Relaxed structures: amorphous Hf49Ge36Al15 oxide

A learned potential made each cell by melting and quenching, and DFT then relaxed it at 0 K.

A cell of the glass, with its volume free (Al6Ge12Hf17O67), relaxed in r2SCAN+rVV10:
102
Lattice="10.7178 0 0 0 10.7178 0 0 0 10.7178" pbc="T T T"
O 0.649 5.01 0.02
O 9.35 2.53 0.131
O 4.411 5.126 0.124
O 7.239 6.421 0.235
Hf 6.689 8.376 0.293
Hf 9.542 6.448 0.441
O 5.016 9.987 0.411
Ge 6.128 5.047 0.531
O 8.7 8.387 0.476
O 4.655 1.865 0.712
Ge 2.945 2.349 0.76
O 6.998 3.543 0.983
Hf 2.158 5.881 1.199
O 2.983 8.018 1.431
Ge 9.632 3.074 1.749
O 2.519 3.792 1.678
O 9.242 4.82 1.789
O 0.413 6.466 2.119
O 2.704 1.316 2.25
O 6.097 5.314 2.349
O 5.744 7.95 2.255
O 6.913 0.191 2.73
Hf 5.052 0.798 2.701
Al 7.037 3.815 2.813
O 0.343 9.464 2.781
O 0.313 2.958 2.865
O 3.338 6.17 2.879
O 3.867 9.866 2.911
O 8.403 2.59 2.962
Ge 3.978 8.003 2.986
Al 2.124 2.726 3.228
O 5.639 2.712 3.178
O 8.587 7.508 3.168
Hf 9.783 5.856 3.564
Hf 1.889 10.225 3.642
Hf 6.653 6.679 3.808
O 9.683 0.673 3.974
Ge 7.929 0.877 4.009
O 7.968 5.037 4.004
Hf 9.662 9.129 4.149
O 3.248 3.604 4.252
Al 3.745 5.302 4.327
O 2.605 8.408 4.342
O 1.575 1.394 4.467
O 4.83 7.363 4.537
O 4.741 0.839 4.726
O 0.055 4.645 4.911
O 5.393 4.951 4.855
Hf 10.628 2.4 4.999
O 7.981 9.951 5.05
O 7.154 2.014 5.111
Hf 5.154 2.959 5.177
O 10.019 7.18 5.267
O 0.517 9.764 5.316
O 2.649 5.92 5.629
O 7.317 7.442 5.674
Hf 3.629 7.964 6.099
Ge 1.266 4.992 6.236
O 1.416 3.248 6.341
O 9.401 2.031 6.438
Ge 8.748 6.736 6.461
O 2.859 9.874 6.533
Hf 4.628 0.298 6.734
O 3.879 2.206 6.653
O 5.276 9.043 6.701
Al 7.633 2.03 6.887
O 6.334 3.337 6.909
Ge 1.127 10.037 6.925
O 8.345 5.118 6.994
O 6.579 0.552 7.143
Hf 7.347 9.337 7.057
O 1.027 0.926 7.558
O 0.514 5.74 7.658
O 5.583 6.055 7.709
O 9.041 10.451 7.743
Ge 6.779 4.79 7.792
O 2.923 7.349 7.847
O 8.737 7.871 7.753
O 0.525 8.813 7.955
Hf 2.437 2.511 8.062
O 3.026 4.35 8.359
O 8.23 2.451 8.537
O 0.381 3.129 8.64
O 4.258 0.812 8.727
Hf 9.947 1.394 8.658
Hf 4.008 5.949 8.978
Ge 0.018 4.749 9.109
Al 1.582 7.881 9.064
O 7.194 9.177 9.21
Hf 9.447 9.119 9.364
O 6.585 4.212 9.465
O 9.142 5.292 9.559
O 2.453 9.35 9.693
O 10.232 0.043 10.036
O 2.193 1.993 10.029
O 0.027 7.569 9.964
O 4.951 7.675 10.033
Ge 5.281 0.766 10.118
O 2.456 6.697 10.117
Al 7.622 2.781 10.18
O 6.916 1.14 10.297
Ge 3.685 8.733 10.683

A cell of the glass, with its volume free (Al4Ge13Hf17O66), relaxed in r2SCAN+rVV10:
100
Lattice="10.8151 0 0 0 10.8151 0 0 0 10.8151" pbc="T T T"
Ge 4.586 6.111 0.017
O 0.323 0.744 0.102
O 10.779 6.588 0.066
O 2.569 2.086 0.194
Ge 0.621 2.465 0.494
O 2.971 5.83 0.479
O 9.54 8.822 0.542
O 3.205 9.92 0.539
O 7.756 2.602 0.714
O 8.074 0.035 0.934
O 1.148 4.12 1.009
Hf 6.273 1.071 1.089
Ge 7.507 5.523 1.259
O 5.756 5.655 1.252
Hf 7.553 8.905 1.379
O 5.802 9.916 1.475
Ge 3.079 1.72 1.849
O 8.299 7.004 1.775
O 1.197 8.399 1.83
Hf 10.389 7.362 2.015
Ge 2.296 9.651 2.006
O 10.433 2.305 2.072
O 1.843 0.518 2.393
O 4.632 1.222 2.37
O 8.158 4.586 2.541
Hf 8.473 2.685 2.691
Ge 1.293 4.482 2.741
O 0.008 5.699 2.807
O 2.348 2.826 2.963
O 6.986 1.239 3.192
O 6.885 8.626 3.321
O 3.371 9.285 3.276
Hf 5.223 9.775 3.502
O 9.566 8.395 3.629
O 2.509 5.392 3.683
Hf 0.767 1.653 3.959
O 0.258 10.534 4.228
O 7.035 3.361 4.341
O 9.51 2.073 4.381
O 0.674 3.751 4.364
O 5.564 5.946 4.394
Al 8.029 8.082 4.485
Ge 6.219 1.769 4.861
O 5.532 0.088 5.146
O 4.878 8.478 5.078
Ge 6.819 5.001 5.164
Ge 10.296 9.324 5.174
O 4.786 2.616 5.344
Ge 1.862 4.964 5.284
O 7.982 6.546 5.301
O 2.02 1.355 5.542
Al 4.613 6.766 5.673
O 8.517 9.338 5.673
Ge 8.94 2.685 5.937
O 0.12 7.835 5.858
O 2.87 6.368 6.029
O 8.41 4.364 6.059
O 7.608 1.474 6.193
Al 3.43 2.343 6.402
O 0.474 5.425 6.421
O 2.369 3.772 6.478
O 5.733 5.073 6.663
Hf 4.62 9.674 6.722
O 2.463 9.165 6.833
O 10.452 10.428 6.817
O 10.317 2.44 6.932
Hf 9.339 6.123 6.888
Hf 1.543 0.19 7.185
O 3.777 0.706 7.194
Hf 1.534 7.289 7.326
O 4.802 7.577 7.305
Hf 8.404 10.558 7.429
O 6.625 9.603 7.547
Hf 0.736 3.764 7.969
O 4.229 2.997 8.138
O 7.868 6.934 8.145
Ge 5.526 4.175 8.162
O 10.482 7.212 8.246
O 1.806 1.996 8.263
O 9.581 4.652 8.297
O 6.987 3.338 8.525
O 1.656 5.391 8.734
Hf 6.123 7.941 8.731
O 9.08 9.358 8.906
O 4.605 9.724 8.885
O 8.672 1.14 9.02
O 2.196 10.492 9.101
Hf 3.567 1.28 9.241
O 5.314 5.54 9.294
O 2.091 7.779 9.362
Hf 8.586 3.38 9.625
Hf 9.196 7.353 9.776
Ge 3.216 9.074 9.806
O 10.651 3.115 9.86
Al 1.581 6.205 10.276
O 4.634 7.795 10.308
O 5.185 1.452 10.367
Hf 9.518 10.689 10.392
O 8.252 5.26 10.503
O 7.223 8.012 10.453

A cell of the glass, with its volume free (Al6Ge12Hf17O67), relaxed in r2SCAN+rVV10:
102
Lattice="10.8337 0 0 0 10.8337 0 0 0 10.8337" pbc="T T T"
Ge 0.194 4.096 0.102
Hf 7.102 5.583 0.222
O 8.261 9.019 0.257
O 9.929 2.868 0.834
O 2.723 0.668 0.885
O 7.057 3.563 0.948
Ge 4.061 7.388 0.855
O 8.721 6.203 1.057
O 9.591 0.352 1.308
O 2.988 3.171 1.401
O 3.187 6.03 1.357
O 0.445 7.659 1.403
O 0.606 4.963 1.597
O 2.798 8.832 1.664
Ge 8.719 9.69 1.784
Al 2.347 4.687 2.019
O 6.241 5.488 2.051
O 5.172 7.882 2.193
Hf 9.847 6.191 2.643
Hf 3.089 1.53 2.735
O 5.036 2.263 2.807
O 7.255 9.904 2.786
Hf 9.8 2.064 2.859
Hf 6.469 3.62 2.949
Ge 1.548 8.203 2.886
O 9.287 8.419 2.875
O 7.631 1.898 3.043
O 0.975 2.233 2.995
O 9.043 4.163 3.035
O 4.338 10.64 3.2
Al 4.161 8.905 3.307
Ge 5.834 6.647 3.381
O 2.185 4.756 3.748
O 1.236 9.779 3.741
Hf 6.178 0.649 3.763
O 0.51 7.093 3.783
O 9.637 0.299 3.909
O 7.493 6.846 3.896
O 2.987 7.661 3.866
O 4.833 5.406 4.052
O 5.457 8.411 4.521
Hf 7.87 8.725 4.514
O 2.756 1.631 4.69
O 9.732 5.753 4.789
Ge 10.754 10.223 4.835
O 10.104 2.766 4.912
Hf 1.595 3.151 4.944
O 7.204 3.951 4.872
Ge 8.964 4.192 4.931
Al 3.249 5.771 4.881
O 5.769 1.806 5.303
O 7.182 10.465 5.261
O 9.794 8.802 5.454
O 3.348 4.059 5.746
Hf 0.111 7.035 5.88
O 1.784 6.018 6.101
O 4.061 6.864 6.123
O 0.25 0.111 6.431
Ge 5.167 8.25 6.4
O 6.969 8.294 6.532
Hf 6.838 2.704 6.619
O 0.971 3.092 6.829
O 8.784 3.844 6.785
O 4.896 10.035 6.865
O 8.332 1.229 6.987
Hf 10.217 2.063 7.209
O 1.252 8.288 7.244
O 9.862 6.36 7.334
Hf 7.134 10.404 7.302
Ge 3.849 3.765 7.382
O 5.581 3.935 7.446
Hf 2.736 6.771 7.806
Al 4.331 0.611 7.909
O 6.008 1.172 7.95
O 3.411 2.168 8.014
O 4.469 7.852 8.142
O 8.957 9.601 8.16
Hf 0.181 9.683 8.224
O 3.177 4.962 8.448
Hf 9.071 5.044 8.512
O 10.78 0.749 8.857
O 9.647 3.004 8.981
O 6.734 9.162 9.06
O 7.898 6.683 9.325
O 3.459 0.198 9.396
O 7.314 4.217 9.436
Ge 8.397 8.403 9.448
O 10.247 8.097 9.477
Al 5.404 8.186 9.524
O 2.148 7.002 9.798
O 10.469 5.359 9.904
O 7.644 1.3 10.137
O 1.318 3.045 10.139
O 1.316 9.504 10.094
Hf 9.586 1.437 10.313
Hf 3.079 2.15 10.298
O 4.977 2.64 10.267
Ge 6.674 2.737 10.257
Ge 0.803 7.792 10.525
O 5.454 6.76 10.595
O 4.247 8.873 10.648
Al 2.891 10.017 10.789

A cell of the glass, with its volume free (Al4Ge13Hf17O66), relaxed in r2SCAN+rVV10:
100
Lattice="10.929 0 0 0 10.929 0 0 0 10.929" pbc="T T T"
Ge 5.959 3.019 0.21
O 7.283 6.333 0.409
O 10.282 7.51 0.487
Al 3.814 8.556 0.458
O 4.61 6.992 0.584
Ge 1.77 10.862 0.622
O 0.074 0.235 0.658
O 4.754 10 0.784
O 1.013 3.426 0.867
Hf 6.569 10.854 0.907
Ge 2.746 2.844 1.203
O 2.349 9.342 1.217
O 9.366 5.206 1.286
O 4.532 3.086 1.446
O 6.781 1.853 1.527
O 8.447 10.451 1.524
O 2.664 1.093 1.634
Ge 9.839 0.415 1.947
O 9.459 2.161 2.025
Ge 10.485 7.235 2.168
Hf 10.551 3.984 2.315
Hf 7.61 5.515 2.342
O 0.677 5.888 2.481
O 2.63 3.712 2.842
O 6.006 10.408 2.82
Ge 7.767 2.536 2.922
O 6.383 3.958 2.916
O 0.015 8.737 2.897
Hf 3.836 10.374 2.941
O 3.97 8.349 3.003
O 8.941 6.879 3.129
O 8.694 4.035 3.359
O 10.34 0.242 3.641
Hf 4.536 3.472 3.595
O 6.609 6.721 3.701
O 4.455 1.457 3.817
O 2.132 10.661 3.927
Hf 1.971 5.381 4.059
O 4.024 5.581 4.07
O 8.278 9.428 4.064
O 7.583 1.407 4.193
O 0.253 4.045 4.241
Ge 10.064 9.479 4.222
Hf 4.779 7.455 4.504
Ge 7.966 7.62 4.668
Hf 6.631 10.587 4.663
O 1.588 7.114 4.903
O 4.593 10.098 4.895
O 1.921 1.983 5.345
O 9.631 7.933 5.33
Ge 1.275 0.294 5.353
O 6.512 8.466 5.411
O 4.366 3.195 5.609
O 0.247 9.726 5.62
Hf 4.065 1.051 5.832
O 2.064 4.54 5.879
Hf 0.409 3.233 6.121
O 7.642 6.495 6.312
O 6.006 0.673 6.356
O 10.805 1.2 6.44
Hf 0.515 7.756 6.357
O 4.546 7.372 6.57
O 2.528 10.764 6.596
O 9.412 3.811 6.893
Ge 3.286 3.72 6.994
O 10.518 6.193 7.141
Ge 8.905 5.521 7.15
Al 6.218 7.638 7.182
O 2.081 8.006 7.547
O 3.739 2.138 7.732
O 4.051 4.976 7.831
O 1.479 3.39 7.868
O 6.721 9.159 7.867
O 8.793 10.574 7.86
Ge 10.319 0.474 8.033
Hf 6.362 0.32 8.335
O 7.3 2.053 8.346
Hf 3.481 6.782 8.404
Hf 2.522 9.86 8.41
O 0.518 10.127 8.428
O 4.378 10.867 8.509
O 8.081 5.223 8.68
O 5.619 6.901 8.853
Al 8.174 9.256 8.879
Hf 8.655 3.199 9.046
O 10.206 1.879 9.073
O 8.923 7.756 9.107
Al 3.758 1.483 9.415
O 2.122 5.8 9.55
Hf 1.277 4.096 9.722
O 3.385 8.475 9.659
O 10.284 4.608 9.784
O 2.392 0.337 9.951
O 7.281 10.306 10.019
O 5.415 1.525 10.242
O 2.91 2.848 10.301
Hf 9.164 6.228 10.333
O 5.307 4.496 10.358
Ge 5.725 6.177 10.466
O 7.677 3.461 10.791

A cell of the glass, with its volume free (Al6Ge12Hf16O65), relaxed in r2SCAN+rVV10:
99
Lattice="10.7473 0 0 0 10.7473 0 0 0 10.7473" pbc="T T T"
O 0.589 7.433 0.035
Hf 7.767 7.369 0.009
O 8.892 9.096 0.049
O 3.101 8.183 0.09
O 0.501 2.221 0.337
O 5.928 1.561 0.397
Ge 8.826 4.074 0.449
Hf 2.355 3.378 0.604
O 2.178 5.449 0.556
O 0.948 10.302 0.573
Ge 7.581 1.226 0.694
O 5.932 7.478 0.723
Hf 3.085 10.163 0.806
O 7.791 5.437 0.854
O 8.689 2.46 1.218
O 4.29 3.682 1.221
Ge 2.144 7.134 1.258
O 2.585 1.306 1.478
O 7.34 10.679 1.826
O 4.679 10.208 1.938
Hf 0.642 1.036 1.983
O 8.698 7.545 1.955
O 9.55 4.522 2.284
Ge 5.44 6.972 2.325
O 2.133 8.79 2.27
O 1.416 3.488 2.444
O 3.729 6.927 2.563
O 10.019 10.122 2.647
O 6.012 5.294 2.788
O 1.28 6.477 2.802
Ge 5.608 0.588 2.871
O 6.33 2.213 2.856
Hf 8.082 5.926 3.015
Hf 8.129 9.259 2.984
Hf 4.911 3.58 3.192
O 6.679 7.669 3.384
O 10.068 1.73 3.602
Ge 1.52 4.868 3.597
Ge 9.778 3.43 3.689
O 1.587 0.451 3.897
O 4.237 1.466 3.86
O 3.228 4.487 4.107
Hf 2.444 7.955 4.112
O 6.359 10.298 4.064
O 8.175 3.93 4.343
O 9.17 6.443 4.539
O 0.209 4.302 4.684
Hf 10.553 10.388 4.66
Ge 3.085 0.571 4.861
O 8.657 9.748 4.876
O 0.633 8.545 4.978
O 3.478 9.571 5.008
O 5.518 3.976 5.093
O 1.791 6.212 5.182
O 4.086 7.235 5.298
Al 3.472 5.579 5.524
Ge 7.045 3.445 5.614
Hf 10.508 6.851 5.919
O 7.25 1.74 6.005
Hf 6.969 10.427 5.988
O 6.518 8.462 6.238
Al 4.686 8.67 6.284
O 2.961 1.311 6.414
O 0.122 0.145 6.505
O 9.062 7.774 6.941
O 5.069 10.423 6.901
O 3.826 4.93 7.051
O 7.532 3.906 7.235
O 6.306 6.16 7.393
Ge 7.436 7.548 7.542
O 0.255 5.95 7.621
O 8.1 10.715 7.618
O 2 9.004 7.846
O 9.664 2.41 7.926
O 4.527 7.928 7.948
Ge 0.862 10.3 7.928
Hf 7.782 1.961 8.131
Hf 3.9 0.949 8.186
Ge 4.443 6.091 8.173
O 5.644 2.015 8.413
Al 7.083 4.978 8.586
O 1.599 0.99 8.651
O 2.819 6.569 8.924
O 7.266 8.604 9.002
O 10.35 9.695 9.015
Hf 0.391 2.563 9.139
O 8.149 6.274 9.089
Al 3.197 8.421 9.053
Al 8.526 9.889 9.151
O 1.76 3.947 9.287
O 5.375 5.066 9.37
Hf 0.977 5.808 9.415
O 3.712 10.183 9.554
O 3.528 2.314 9.813
O 7.494 3.534 9.751
O 8.243 0.775 9.882
O 10.156 4.411 10.116
Hf 5.272 3.129 10.173
Al 10.643 9.061 10.724

A cell of the glass, with its volume free (Al6Ge12Hf17O67), relaxed in r2SCAN+rVV10:
102
Lattice="10.8307 0 0 0 10.8307 0 0 0 10.8307" pbc="T T T"
Hf 10.165 8.621 0.152
O 7.616 0.8 0.311
O 1.126 1.795 0.335
O 5.713 3.007 0.57
O 5.376 10.044 0.676
O 7.99 8.993 0.905
O 4.456 5.808 1.044
O 10.187 6.533 1.01
O 1.743 4.701 1.106
Hf 3.605 9.121 1.417
Ge 6.958 10.395 1.363
O 2.429 7.441 1.543
Ge 0.658 3.172 1.594
O 7.915 5.491 1.645
O 10.015 2.025 1.849
O 0.133 9.132 1.833
Ge 2.906 5.789 1.891
Hf 6.272 6.486 1.99
Ge 5.979 3.203 2.213
Ge 9.386 5.717 2.581
O 4.959 8.234 2.644
O 10.533 4.311 2.723
O 7.411 2.425 2.831
O 1.827 2.482 2.881
O 2.535 9.743 2.952
O 5.802 4.769 3.089
Ge 1.151 8.681 3.138
O 6.456 10.451 3.076
O 5.01 2.388 3.49
O 3.175 5.148 3.45
O 9.625 7.106 3.597
O 7.074 7.388 3.575
Hf 9.305 2.769 3.698
O 1.343 7.067 3.86
Ge 6.135 8.778 4.024
O 8.648 0.801 4.137
O 8.638 4.66 4.163
O 0.124 9.232 4.512
Hf 6.581 1.368 4.584
Ge 1.743 2.427 4.646
Hf 4.806 4.163 4.832
O 0.042 2.521 5.015
Hf 9.307 10.084 5.138
Hf 2.266 5.86 5.223
O 7.329 9.603 5.234
O 2.787 3.709 5.322
Hf 10.436 7.21 5.383
O 4.25 6.044 5.464
O 7.978 2.691 5.598
O 5.243 8.359 5.577
O 5.281 0.224 5.719
O 0.327 5.205 5.653
O 2.354 1.183 5.891
O 5.468 2.611 5.897
Al 8.139 4.665 5.882
O 6.402 5.221 6.076
O 1.421 7.525 6.316
O 10.135 0.437 6.433
O 8.906 6.213 6.48
Ge 5.476 6.767 6.558
O 9.477 8.606 6.61
Hf 6.15 9.724 7.029
Hf 4.227 1.456 7.106
O 9.314 3.903 7.239
Ge 0.05 4.705 7.337
O 2.406 5.586 7.27
Hf 1.082 0.385 7.443
Hf 9.006 1.879 7.368
O 7.493 0.429 7.5
O 6.821 7.715 7.487
Al 8.593 7.488 7.65
O 4.067 3.421 7.749
O 4.343 7.205 7.934
O 1.573 9.474 8.031
O 4.444 10.347 7.971
O 1.121 3.582 8.193
Hf 1.978 7.516 8.255
O 2.553 1.298 8.492
Ge 2.738 4.283 8.45
O 0.026 6.06 8.462
O 10.62 1.457 8.613
O 5.476 1.63 9.04
O 8.281 2.124 9.245
Al 7.042 0.83 9.341
O 5.514 4.867 9.322
O 6.486 9.8 9.296
O 8.749 7.909 9.364
O 2.603 5.742 9.664
Al 4.585 10.038 9.747
Al 5.111 3.236 9.758
Hf 4.632 6.478 9.88
O 0.831 7.734 9.999
Ge 2.571 1.582 10.238
O 3.314 3.194 10.151
Al 7.296 8.442 10.163
O 3.798 8.459 10.17
O 10.046 10.49 10.416
Hf 0.488 5.62 10.505
Hf 9.797 1.591 10.597
O 3.302 0.091 10.758
O 10.508 3.797 10.796
O 6.267 7.225 10.814
